Relaxed structures from a DFT study of an O vacancy near the interface of Hf0.5Zr0.5O2/SiO2 on Si(001)

They can include metastable forms and reference structures, such as a clean host or a free molecule. Learned potentials proposed many of the starting structures, and made any amorphous part.

A periodic cell (H4Hf17O129Si122Zr16, charge -1, net moment 1 μB), relaxed in r2SCAN:
288
Lattice="10.8885 0 0 0 10.8885 0 1.0861 -0.355 38.0228" pbc="T T T"
O 2.854 2.727 0.134
O 8.323 8.108 0.194
Si 4.033 3.852 0.292
Si 9.465 9.267 0.268
Si 1.595 1.727 0.42
Si 2.015 7.052 0.387
Si 4.115 9.388 0.434
Si 7.211 6.965 0.509
Si 7.514 1.796 0.577
Si 9.186 3.574 0.612
Si 0.249 8.149 1.549
Si 2.832 0.052 1.623
Si 8.49 0.018 1.722
Si 5.677 2.782 1.659
Si 3.035 5.462 1.729
Si 8.318 5.382 1.809
Si 5.643 8.191 1.754
Si 0.108 2.761 1.858
Si 4.277 1.38 2.986
Si 9.793 6.794 3.008
Si 1.535 9.531 3.009
Si 1.567 4.156 3.08
Si 4.349 6.802 3.141
Si 7.043 9.571 3.059
Si 9.79 1.292 3.203
Si 6.931 4.103 3.169
Si 5.636 0.028 4.391
Si 2.935 2.739 4.385
Si 8.354 2.705 4.444
Si 0.222 5.49 4.449
Si 2.918 8.19 4.392
Si 8.414 8.165 4.378
Si 5.652 5.467 4.544
Si 0.265 10.836 4.502
Si 1.615 1.373 5.799
Si 6.989 1.363 5.791
Si 4.258 4.08 5.813
Si 9.738 4.09 5.782
Si 1.577 6.846 5.792
Si 7.066 6.837 5.815
Si 4.291 9.543 5.772
Si 9.744 9.497 5.807
Si 8.37 -0.003 7.118
Si 0.221 2.73 7.136
Si 5.645 2.729 7.144
Si 2.917 5.472 7.14
Si 5.669 8.192 7.142
Si 2.96 0.019 7.166
Si 8.401 5.45 7.168
Si 0.214 8.159 7.17
Si 4.322 1.381 8.533
Si 9.723 1.363 8.482
Si 1.568 4.117 8.499
Si 7.007 4.083 8.505
Si 4.301 6.811 8.499
Si 9.752 6.808 8.546
Si 1.579 9.529 8.508
Si 7.035 9.548 8.511
Si 11.064 -0.018 9.831
Si 2.962 2.787 9.839
Si 5.702 0.026 9.873
Si 8.357 2.709 9.854
Si 5.656 5.448 9.863
Si 11.105 5.444 9.89
Si 2.961 8.181 9.859
Si 8.375 8.179 9.88
Si 1.569 1.382 11.079
Si 9.691 4.084 11.204
Si 1.595 6.823 11.223
Si 6.997 6.816 11.227
Si 4.362 9.535 11.205
Si 7.037 1.362 11.292
Si 4.325 4.107 11.277
Si 9.714 9.54 11.271
Si 2.974 0.087 12.403
Si 11.07 2.656 12.437
Si 2.975 5.518 12.609
Si 8.346 5.461 12.577
Si 5.689 8.182 12.633
Si 11.118 8.178 12.581
Si 8.341 -0.035 12.7
Si 5.687 2.733 12.659
Si 1.539 4.043 13.717
Si 1.676 9.611 13.756
Si 4.287 1.316 13.932
Si 9.794 1.328 13.939
Si 9.74 6.817 13.932
Si 7.02 4.124 14.039
Si 4.262 6.924 14.056
Si 7.012 9.483 14.156
Si 2.636 2.521 15.071
Si 10.946 5.186 15.074
Si 0.569 0.19 15.176
Si 8.737 2.974 15.198
Si 3.29 8.78 15.228
Si 5.104 10.405 15.239
Si 5.859 5.772 15.322
Si 8.251 7.85 15.46
O 1.579 1.397 15.623
O 9.854 4.09 15.694
O 7.071 6.769 15.782
H 0.848 5.818 16.155
O 3.074 3.326 16.418
O 8.187 2.204 16.535
H 5.38 -0.05 16.64
O 11.217 10.263 16.587
O 5.119 5.423 16.737
O 2.508 8.665 16.704
O 8.928 8.113 16.946
Si 1.303 9.375 17.553
O 6.487 3.574 17.914
Si 7.869 2.738 18.027
Si 2.599 3.386 17.962
O 10.04 5.931 17.993
O 1.075 3.986 18.075
Si 5.316 4.666 18.14
Si 9.798 7.524 18.193
O 11.24 8.257 18.237
O 9.234 3.493 18.523
O 2.678 1.908 18.59
O 3.83 4.218 18.648
Si 10.514 4.514 18.644
O 1.984 10.267 18.723
O 7.458 1.53 18.994
O 5.934 5.591 19.32
Si 2.08 0.77 19.554
O 9.011 7.769 19.621
O 0.574 1.275 19.919
O 6.653 10.107 19.996
O 10.755 4.772 20.216
Si 7.533 0.571 20.279
O 9.128 0.269 20.457
Si 6.384 5.222 20.834
O 2.945 0.609 20.905
Si 10.39 1.042 21.08
O 7.839 4.585 21.104
Si 9.213 8.028 21.215
Hf 6 8.832 21.332
O 5.305 4.177 21.485
O 6.365 6.698 21.531
O 10.407 8.975 21.558
O 7.088 1.236 21.673
O 3.284 5.771 21.73
Zr 9.752 4.502 21.838
O 10.041 2.434 21.91
O 4.153 8.254 21.953
O 7.874 8.618 22.038
O 9.345 6.627 22.074
O 2.868 3.164 22.217
O 1.559 7.684 22.206
Si 3.916 4.377 22.257
O 11.027 0.297 22.375
Si 3.031 7.193 22.44
O 5.423 10.29 22.605
Hf 3.162 1.06 22.826
O 11.323 4.836 23.189
Zr 0.686 9.232 23.158
O 2.574 9.985 23.313
Zr 7.604 6.658 23.358
Hf 6.599 0.87 23.569
O 4.925 1.965 23.594
O 1.6 1.837 23.78
O 3.865 4.602 23.919
O 6.479 5.039 23.879
Hf 10.443 1.566 23.98
O 8.424 1.983 24.032
O 8.876 4.891 23.965
O 3.353 7.207 24.111
O 5.897 7.629 24.118
Hf 1.859 3.845 24.227
Zr 4.441 9.224 24.178
O 11.484 7.83 24.734
Zr 10.434 6.022 24.824
O 8.758 7.483 24.809
O 10.634 10.652 24.792
O 6.257 10.17 24.927
O 3.726 0.346 25.09
Zr 7.524 3.622 25.074
Hf 5.054 5.948 25.055
O 10.988 3.11 25.297
O 6.589 1.698 25.579
O 1.395 5.485 25.555
Zr 4.531 2.227 25.767
O 2.691 3.047 25.971
O 5.606 4.054 25.998
Hf 2.159 7.336 26.094
O 3.706 8.784 26.1
O 6.735 6.31 26.417
O 3.784 6.061 26.587
O 8.63 9.806 26.586
O 9.722 6.001 26.701
Zr 6.806 -0.209 26.819
Hf 8.283 7.652 26.802
Hf 10.533 10.491 26.843
O 1.458 0.815 26.915
O 1.228 9.125 26.945
O 8.012 3.752 26.973
Zr 3.027 10.5 26.978
O 9.94 1.514 27.117
Hf 0.924 2.759 27.209
O 4.745 0.878 27.405
O 6.527 8.815 27.622
Zr 6.525 4.939 27.959
O 1.941 6.923 28.142
O 9.847 7.885 28.18
O 7.302 1.159 28.254
O 10.391 3.945 28.271
O 2.239 3.787 28.407
Hf 8.887 2.53 28.48
O 4.895 3.683 28.534
Zr 3.382 5.48 28.585
Hf 9.874 5.856 28.817
O 5.275 6.4 28.936
O 10.579 10.337 28.934
O 2.738 9.73 28.963
Zr 11.666 8.499 29.066
Zr 5.607 1.902 29.256
O 0.902 1.872 29.426
O 7.293 3.478 29.492
Hf 5.805 8.333 29.462
O 5.423 10.457 29.718
O 3.727 1.494 29.954
O 11.022 6.927 30.215
Hf 2.349 2.953 30.279
O 9.252 1.883 30.371
O 2.931 5.092 30.475
O 7.407 8.156 30.467
Hf 3.62 10.353 30.585
Zr 10.875 0.487 30.669
O 9.508 4.681 30.814
O 4.42 8.454 30.96
O 11.757 9.353 30.981
O 5.821 2.524 31.332
Zr 7.898 3.247 31.506
O 1.963 0.856 31.68
O 1.024 3.686 31.703
Si 10.553 4.505 32.025
Si 7.705 8.394 32.039
O 3.463 3.341 32.177
O 7.067 4.959 32.177
Hf 11.147 7.851 32.23
O 2.38 7.206 32.337
O 9.157 7.835 32.336
O 9.869 0.112 32.392
O 7.458 9.95 32.38
Si 4.815 2.592 32.612
Zr 2.491 5.167 32.565
O 7.77 1.696 32.732
O 11.206 5.802 32.721
O 3.209 9.829 32.763
O 6.485 7.606 32.865
Si 8.388 0.24 33.021
O 4.273 1.1 32.988
Hf 4.048 7.947 33.026
Si 2.753 0.468 33.069
O 9.75 3.586 33.141
O 4.722 5.946 33.057
Si 6.367 5.953 33.205
O 5.428 3.319 33.938
O 11.194 8.714 34.02
O 1.931 0.769 34.394
O 2.427 5.216 34.528
O 8.229 0.052 34.642
O 7.181 5.845 34.614
Si 9.977 3.432 34.802
O 3.406 7.637 34.894
O 11.503 2.873 35.14
O 8.784 2.499 35.328
O 9.259 7.464 35.34
O 3.477 2.544 35.413
O 9.632 4.906 35.36
Si 1.952 1.946 35.523
Si 5.104 2.803 35.469
Si 2.443 6.479 35.542
Si 10.752 8.146 35.456
O 6.189 1.576 35.618
Si 8.488 6.058 35.571
Si 7.8 1.24 35.653
O 11.822 6.994 35.836
O 5.434 3.816 36.705
O 10.803 9.237 36.69
O 1.865 1.264 36.991
O 2.884 5.91 36.998
O 7.877 5.987 37.074
O 8.157 0.791 37.152
H 5.851 9.606 37.246
H 10.751 3.64 37.301
O 4.12 7.899 37.97

A periodic cell (H4Hf17O129Si122Zr16), relaxed in r2SCAN:
288
Lattice="10.8885 0 0 0 10.8885 0 1.0861 -0.355 38.0228" pbc="T T T"
O 2.854 2.728 0.138
O 8.322 8.111 0.198
Si 4.033 3.854 0.283
Si 9.464 9.269 0.259
Si 1.593 1.729 0.411
Si 2.014 7.052 0.377
Si 4.113 9.391 0.418
Si 7.21 6.966 0.499
Si 7.515 1.798 0.563
Si 9.187 3.579 0.597
Si 0.249 8.15 1.539
Si 2.833 0.053 1.612
Si 5.679 2.783 1.649
Si 8.49 0.022 1.712
Si 3.035 5.464 1.72
Si 5.641 8.195 1.742
Si 0.106 2.765 1.849
Si 8.319 5.383 1.799
Si 4.278 1.38 2.975
Si 9.794 6.796 2.998
Si 1.537 9.532 2.998
Si 7.041 9.574 3.046
Si 1.566 4.158 3.069
Si 4.35 6.805 3.129
Si 9.79 1.297 3.193
Si 6.933 4.103 3.159
Si 5.636 0.029 4.384
Si 2.936 2.741 4.377
Si 8.356 2.707 4.442
Si 0.223 5.492 4.442
Si 2.92 8.191 4.388
Si 8.412 8.169 4.37
Si 5.654 5.469 4.536
Si 0.264 10.84 4.494
Si 1.614 1.375 5.791
Si 6.988 1.365 5.786
Si 4.258 4.084 5.805
Si 9.74 4.094 5.778
Si 1.576 6.848 5.787
Si 7.066 6.839 5.807
Si 4.292 9.545 5.766
Si 9.742 9.501 5.798
Si 8.369 -0.001 7.119
Si 0.222 2.732 7.137
Si 5.644 2.733 7.144
Si 2.918 5.475 7.141
Si 5.67 8.194 7.142
Si 2.959 0.021 7.164
Si 8.401 5.453 7.168
Si 0.213 8.162 7.168
Si 4.322 1.383 8.532
Si 9.724 1.364 8.483
Si 1.569 4.119 8.5
Si 7.007 4.086 8.505
Si 4.302 6.813 8.499
Si 9.752 6.811 8.545
Si 1.577 9.533 8.506
Si 7.035 9.55 8.513
Si 11.065 -0.016 9.839
Si 2.962 2.788 9.848
Si 5.701 0.03 9.879
Si 8.356 2.711 9.861
Si 11.106 5.447 9.896
Si 5.656 5.45 9.871
Si 2.959 8.184 9.865
Si 8.376 8.181 9.889
Si 1.569 1.385 11.088
Si 9.691 4.087 11.21
Si 1.594 6.826 11.23
Si 6.996 6.819 11.236
Si 4.36 9.541 11.21
Si 7.036 1.365 11.299
Si 4.326 4.11 11.286
Si 9.715 9.542 11.28
Si 2.973 0.09 12.418
Si 11.069 2.661 12.451
Si 2.974 5.521 12.62
Si 8.346 5.464 12.592
Si 5.687 8.187 12.645
Si 11.119 8.18 12.594
Si 8.339 -0.032 12.711
Si 5.687 2.735 12.674
Si 1.539 4.047 13.729
Si 1.676 9.613 13.768
Si 4.288 1.317 13.946
Si 9.793 1.331 13.95
Si 9.741 6.82 13.946
Si 7.02 4.126 14.053
Si 4.262 6.926 14.065
Si 7.01 9.489 14.169
Si 2.636 2.523 15.085
Si 10.948 5.191 15.091
Si 0.568 0.192 15.188
Si 8.738 2.975 15.214
Si 3.288 8.781 15.243
Si 5.857 5.776 15.335
Si 5.104 10.407 15.259
Si 8.25 7.855 15.473
O 1.578 1.399 15.63
O 9.855 4.092 15.702
O 7.07 6.773 15.788
H 0.852 5.823 16.169
O 3.073 3.333 16.426
O 8.19 2.202 16.547
O 11.214 10.261 16.593
H 5.38 -0.047 16.659
O 5.11 5.433 16.744
O 2.504 8.662 16.712
O 8.927 8.121 16.955
Si 1.3 9.374 17.563
O 6.487 3.586 17.905
Si 7.866 2.746 18.038
Si 2.597 3.393 17.972
O 10.034 5.936 17.995
O 1.073 3.993 18.077
Si 5.314 4.672 18.147
Si 9.794 7.528 18.203
O 11.237 8.258 18.247
O 9.232 3.499 18.53
O 2.675 1.913 18.594
Si 10.512 4.521 18.649
O 3.83 4.223 18.657
O 1.984 10.271 18.725
O 7.446 1.545 19.008
O 5.936 5.597 19.322
Si 2.073 0.774 19.555
O 9.005 7.774 19.627
O 11.454 1.277 19.917
O 6.645 10.118 20.006
O 10.757 4.782 20.219
Si 7.524 0.583 20.29
O 9.118 0.279 20.468
Si 6.384 5.231 20.837
O 2.938 0.611 20.906
Si 10.386 1.047 21.083
O 7.838 4.595 21.11
Si 9.21 8.037 21.221
Hf 5.998 8.841 21.339
O 5.304 4.183 21.485
O 6.363 6.708 21.532
O 10.404 8.985 21.561
O 7.075 1.246 21.684
O 3.28 5.779 21.721
Zr 9.752 4.508 21.839
O 10.04 2.44 21.915
O 4.153 8.261 21.961
O 7.871 8.626 22.045
O 9.346 6.635 22.079
O 2.867 3.168 22.214
Si 3.911 4.384 22.249
O 1.558 7.692 22.206
O 11.032 0.304 22.375
Si 3.028 7.198 22.437
O 5.404 10.306 22.614
Hf 3.157 1.061 22.821
O 11.325 4.84 23.19
Zr 0.685 9.237 23.159
O 2.575 9.99 23.324
Zr 7.606 6.663 23.357
Hf 6.588 0.878 23.576
O 4.905 1.97 23.618
O 1.603 1.84 23.78
O 3.859 4.614 23.909
O 6.483 5.045 23.874
Hf 10.443 1.569 23.98
O 8.421 1.984 24.037
O 8.879 4.893 23.965
O 3.351 7.209 24.11
O 5.895 7.634 24.121
Hf 1.859 3.848 24.224
Zr 4.441 9.221 24.178
O 11.485 7.829 24.735
Zr 10.436 6.023 24.824
O 8.758 7.482 24.812
O 10.632 10.653 24.79
O 6.256 10.171 24.928
Hf 5.053 5.947 25.046
O 3.722 0.347 25.116
Zr 7.533 3.628 25.071
O 10.992 3.109 25.299
O 6.588 1.697 25.588
O 1.397 5.481 25.557
Zr 4.545 2.234 25.792
O 2.707 3.038 25.962
O 5.608 4.048 25.977
Hf 2.16 7.331 26.089
O 3.703 8.785 26.1
O 6.738 6.301 26.417
O 3.789 6.057 26.583
O 8.634 9.8 26.583
O 9.722 5.996 26.701
Zr 6.824 -0.217 26.816
Hf 8.285 7.643 26.803
Hf 10.537 10.488 26.841
O 1.463 0.809 26.91
O 1.232 9.122 26.944
O 8.01 3.747 26.973
Zr 3.02 10.487 26.986
O 9.941 1.509 27.115
Hf 0.925 2.754 27.211
O 4.719 0.888 27.408
O 6.525 8.812 27.617
Zr 6.526 4.937 27.957
O 1.945 6.92 28.139
O 9.846 7.878 28.182
O 7.294 1.153 28.253
O 10.391 3.938 28.27
O 2.245 3.779 28.401
Hf 8.886 2.525 28.48
O 4.908 3.649 28.494
Zr 3.376 5.477 28.579
Hf 9.875 5.849 28.82
O 5.274 6.387 28.933
O 10.58 10.331 28.929
O 2.742 9.729 28.964
Zr 11.663 8.494 29.067
Zr 5.609 1.897 29.272
O 0.905 1.866 29.418
O 7.294 3.474 29.493
Hf 5.803 8.326 29.459
O 5.422 10.454 29.71
O 3.731 1.492 29.966
O 11.027 6.919 30.212
Hf 2.347 2.947 30.279
O 9.254 1.88 30.368
O 2.944 5.079 30.469
O 7.405 8.149 30.461
Hf 3.623 10.349 30.589
Zr 10.875 0.483 30.668
O 9.507 4.682 30.809
O 4.422 8.451 30.957
O 11.755 9.349 30.977
O 5.818 2.526 31.333
Zr 7.9 3.247 31.508
O 1.958 0.853 31.678
O 1.022 3.688 31.696
Si 10.552 4.506 32.02
Si 7.703 8.39 32.033
O 3.456 3.335 32.181
O 7.067 4.957 32.174
Hf 11.145 7.848 32.23
O 2.381 7.202 32.331
O 9.156 7.831 32.331
O 9.867 0.106 32.387
O 7.455 9.947 32.371
Si 4.81 2.588 32.612
Zr 2.492 5.165 32.562
O 7.768 1.692 32.727
O 11.205 5.801 32.72
O 3.206 9.826 32.759
O 6.483 7.603 32.861
Si 8.386 0.235 33.014
O 4.271 1.094 32.985
Hf 4.048 7.944 33.025
Si 2.75 0.464 33.068
O 9.748 3.584 33.133
O 4.719 5.942 33.054
Si 6.365 5.951 33.202
O 5.427 3.316 33.936
O 11.196 8.712 34.017
O 1.929 0.766 34.392
O 2.422 5.213 34.524
O 8.225 0.047 34.636
O 7.178 5.843 34.611
Si 9.975 3.43 34.794
O 3.403 7.634 34.891
O 11.501 2.873 35.136
O 8.784 2.495 35.322
O 9.258 7.463 35.337
O 3.476 2.542 35.412
O 9.63 4.903 35.354
Si 1.95 1.947 35.517
Si 5.103 2.801 35.464
Si 2.44 6.476 35.537
Si 10.751 8.144 35.452
Si 7.798 1.238 35.644
O 6.188 1.575 35.617
Si 8.487 6.056 35.564
O 11.821 6.993 35.839
O 5.433 3.816 36.7
O 10.8 9.238 36.684
O 1.861 1.267 36.987
O 2.883 5.905 36.993
O 8.158 0.788 37.144
O 7.878 5.985 37.069
H 5.849 9.608 37.231
H 10.758 3.648 37.291
O 4.117 7.901 37.964

A periodic cell (H4Hf17O129Si122Zr16, charge +2), relaxed in HSE06:
288
Lattice="10.8885 0 0 0 10.8885 0 1.0861 -0.355 38.0228" pbc="T T T"
O 2.862 2.76 0.133
O 8.325 8.133 0.187
Si 4.033 3.885 0.318
Si 9.461 9.29 0.309
Si 1.998 7.083 0.437
Si 4.09 9.415 0.441
Si 1.599 1.777 0.453
Si 7.199 7.007 0.511
Si 7.503 1.822 0.582
Si 9.17 3.596 0.628
Si 2.82 0.083 1.633
Si 0.233 8.174 1.588
Si 8.47 0.044 1.731
Si 5.668 2.801 1.67
Si 8.299 5.412 1.805
Si 3.026 5.485 1.753
Si 5.627 8.224 1.755
Si 0.096 2.797 1.876
Si 4.263 1.405 2.994
Si 9.771 6.814 3.02
Si 1.526 9.565 3.022
Si 1.552 4.186 3.097
Si 4.345 6.83 3.147
Si 7.024 9.597 3.064
Si 9.777 1.319 3.204
Si 6.921 4.129 3.168
Si 5.62 0.051 4.396
Si 8.342 2.731 4.445
Si 2.92 2.762 4.391
Si 2.909 8.216 4.397
Si 8.392 8.189 4.383
Si 0.246 -0.025 4.509
Si 0.203 5.515 4.46
Si 5.642 5.488 4.548
Si 1.598 1.396 5.801
Si 6.973 1.389 5.787
Si 4.243 4.104 5.811
Si 9.723 4.112 5.785
Si 1.562 6.873 5.79
Si 7.05 6.858 5.817
Si 9.726 9.521 5.805
Si 4.278 9.566 5.774
Si 8.352 0.022 7.116
Si 0.204 2.75 7.139
Si 5.627 2.751 7.143
Si 2.901 5.496 7.137
Si 5.652 8.212 7.144
Si 2.942 0.039 7.167
Si 8.384 5.47 7.171
Si 11.086 8.183 7.169
Si 4.306 1.398 8.527
Si 9.706 1.382 8.48
Si 1.553 4.138 8.491
Si 6.988 4.103 8.501
Si 4.283 6.83 8.496
Si 9.737 6.83 8.54
Si 1.561 9.55 8.505
Si 7.019 9.57 8.502
Si 11.043 -0.002 9.829
Si 2.943 2.805 9.832
Si 5.685 0.042 9.868
Si 8.335 2.727 9.852
Si 5.636 5.465 9.86
Si 11.091 5.464 9.882
Si 2.94 8.199 9.86
Si 8.358 8.201 9.873
Si 1.549 1.401 11.066
Si 9.674 4.108 11.188
Si 1.573 6.839 11.219
Si 6.979 6.84 11.212
Si 4.348 9.55 11.196
Si 7.017 1.375 11.286
Si 4.304 4.121 11.267
Si 9.692 9.557 11.267
Si 2.96 0.107 12.385
Si 11.042 2.672 12.423
Si 5.663 2.744 12.648
Si 2.952 5.526 12.598
Si 8.335 5.494 12.56
Si 5.673 8.193 12.63
Si 11.093 8.192 12.575
Si 8.315 -0.022 12.698
Si 1.51 4.054 13.7
Si 1.662 9.627 13.723
Si 4.268 1.323 13.921
Si 9.77 1.346 13.926
Si 9.716 6.839 13.939
Si 7.01 4.146 13.995
Si 4.249 6.918 14.04
Si 6.988 9.496 14.156
Si 2.606 2.523 15.041
Si 0.554 0.204 15.137
Si 10.918 5.194 15.06
Si 8.71 3.003 15.17
Si 3.268 8.771 15.183
Si 5.072 10.405 15.227
Si 5.857 5.77 15.298
Si 8.217 7.864 15.472
O 1.557 1.404 15.619
O 9.826 4.103 15.694
O 7.041 6.782 15.784
H 0.812 5.812 16.155
O 3.046 3.354 16.381
O 8.108 2.262 16.509
O 11.18 10.243 16.532
H 5.334 -0.06 16.635
O 2.461 8.614 16.648
O 5.161 5.355 16.724
O 8.863 8.106 16.994
Si 1.265 9.341 17.471
Si 2.578 3.405 17.913
Si 7.856 2.723 18.021
O 10.011 5.931 18.015
O 6.459 3.534 18.085
O 1.06 3.999 18.073
Si 5.296 4.65 18.142
Si 9.773 7.522 18.197
O 11.205 8.264 18.226
O 2.645 1.92 18.531
O 9.219 3.478 18.524
O 3.801 4.219 18.639
Si 10.492 4.504 18.604
O 1.965 10.244 18.628
O 7.55 1.461 18.968
O 5.869 5.62 19.336
Si 2.057 0.743 19.424
O 9.048 7.729 19.69
O 11.455 1.226 19.885
O 6.682 10.058 19.985
Si 7.567 0.516 20.247
O 10.709 4.726 20.203
O 9.142 0.163 20.506
O 2.959 0.55 20.762
Si 6.326 5.178 20.815
Si 10.413 0.964 21.052
O 7.772 4.536 21.111
Si 9.192 7.928 21.283
Hf 6.007 8.767 21.269
O 5.259 4.11 21.456
O 7.09 1.191 21.638
O 6.294 6.601 21.62
Zr 9.68 4.391 21.749
O 3.228 5.74 21.681
O 10.306 8.903 21.78
O 10.024 2.333 21.907
O 4.207 8.201 22.015
O 2.79 3.119 22.114
Si 3.839 4.322 22.14
O 9.324 6.515 22.145
O 1.605 7.745 22.136
O 7.813 8.473 22.071
O 11.12 0.247 22.34
Si 3.035 7.165 22.401
Hf 3.133 1.014 22.632
O 5.472 10.196 22.598
O 11.255 4.686 23.119
Zr 0.754 9.228 23.161
O 2.686 10.006 23.347
Zr 7.546 6.563 23.389
Hf 6.589 0.834 23.508
O 4.823 1.838 23.568
O 1.642 1.729 23.755
O 3.83 4.49 23.822
Hf 10.448 1.499 23.943
O 8.838 4.798 23.985
O 6.445 4.984 24.03
O 8.423 1.921 24.069
Hf 1.823 3.733 24.15
O 3.318 7.109 24.064
Zr 4.494 9.169 24.198
O 5.858 7.489 24.346
Zr 10.472 5.959 24.624
O 11.466 7.801 24.665
O 8.762 7.329 24.815
O 10.617 10.61 24.835
O 6.452 10.13 24.857
Hf 4.829 5.831 24.98
Zr 7.539 3.571 25.103
O 3.993 0.187 25.296
O 11.031 2.965 25.284
O 1.432 5.422 25.341
O 6.529 1.719 25.55
Zr 4.506 2.168 25.747
O 2.701 3 25.924
O 3.462 8.724 25.986
Hf 2.02 7.25 26.092
O 5.593 4.13 26.16
O 10.094 6.041 26.644
O 3.738 6.121 26.626
Zr 6.817 -0.185 26.76
Hf 8.715 7.544 26.83
O 8.621 9.661 26.841
Hf 10.592 10.47 26.884
O 1.59 0.642 27.014
O 8.021 3.823 26.974
O 1.074 8.931 27.062
Zr 3.26 10.387 27.092
O 9.991 1.456 27.179
Hf 0.992 2.612 27.214
O 7.153 6.552 27.304
O 4.642 1.108 27.49
O 5.629 9.399 27.602
Zr 6.448 4.809 28.068
O 1.617 6.564 28.087
O 7.239 1.232 28.234
O 10.47 3.855 28.183
O 2.239 3.69 28.411
Hf 8.893 2.554 28.475
O 9.864 7.597 28.521
Zr 3.408 5.371 28.612
O 4.856 3.746 28.725
Hf 10.689 5.786 28.844
O 5.158 6.419 28.995
O 2.879 9.511 28.984
O 10.587 10.257 29.002
Zr 0.877 8.571 29.164
Zr 5.541 1.731 29.395
Hf 5.583 8.413 29.417
O 0.886 1.85 29.507
O 7.444 3.707 29.483
O 5.347 -0.263 29.949
O 3.626 1.477 29.98
O 7.309 8.299 30.237
O 9.232 1.918 30.346
O 11.451 6.982 30.339
Hf 2.322 2.971 30.361
O 2.738 5.134 30.421
Zr 10.876 0.504 30.728
O 9.813 4.757 30.723
Hf 3.478 10.378 30.716
O 4.421 8.541 31.03
O 1.079 9.48 31.019
O 5.901 2.557 31.323
Zr 8.005 3.301 31.532
O 1.963 0.931 31.767
Si 7.782 8.49 31.792
O 1.127 3.71 31.888
O 9.29 8.006 31.964
O 3.612 3.494 32.07
Si 10.666 4.584 32.081
O 7.167 5.009 32.127
O 7.546 10.028 32.224
Hf 11.257 7.932 32.303
O 9.91 0.206 32.428
O 2.477 7.284 32.44
Si 4.887 2.681 32.612
Zr 2.597 5.251 32.618
O 7.823 1.76 32.704
O 6.673 7.658 32.707
O 11.282 5.894 32.775
O 3.253 9.924 32.844
Si 8.397 0.287 33.007
O 4.271 1.221 32.986
O 4.839 6.071 33.026
O 9.745 3.693 33.116
Si 6.491 6.05 33.137
Hf 4.132 8.031 33.138
Si 2.779 0.565 33.157
O 5.455 3.401 33.946
O 11.164 8.819 34.042
O 1.942 0.829 34.46
O 2.532 5.289 34.537
O 8.155 0.076 34.601
O 7.24 5.94 34.562
Si 9.983 3.477 34.812
O 3.497 7.68 34.961
O 11.518 2.95 35.121
O 8.807 2.497 35.253
O 9.303 7.503 35.314
O 3.484 2.622 35.395
O 9.622 4.937 35.367
Si 5.113 2.871 35.486
Si 10.772 8.208 35.488
Si 7.792 1.276 35.641
O 6.191 1.637 35.588
Si 1.96 2.032 35.568
Si 8.508 6.119 35.58
Si 2.496 6.535 35.588
O 11.872 7.059 35.758
O 5.442 3.861 36.725
O 10.831 9.263 36.727
O 1.862 1.355 37.018
O 2.856 5.944 37.038
O 8.165 0.846 37.129
O 7.867 6.056 37.054
H 5.813 9.621 37.239
H 10.715 3.638 37.301
O 4.089 7.927 37.993
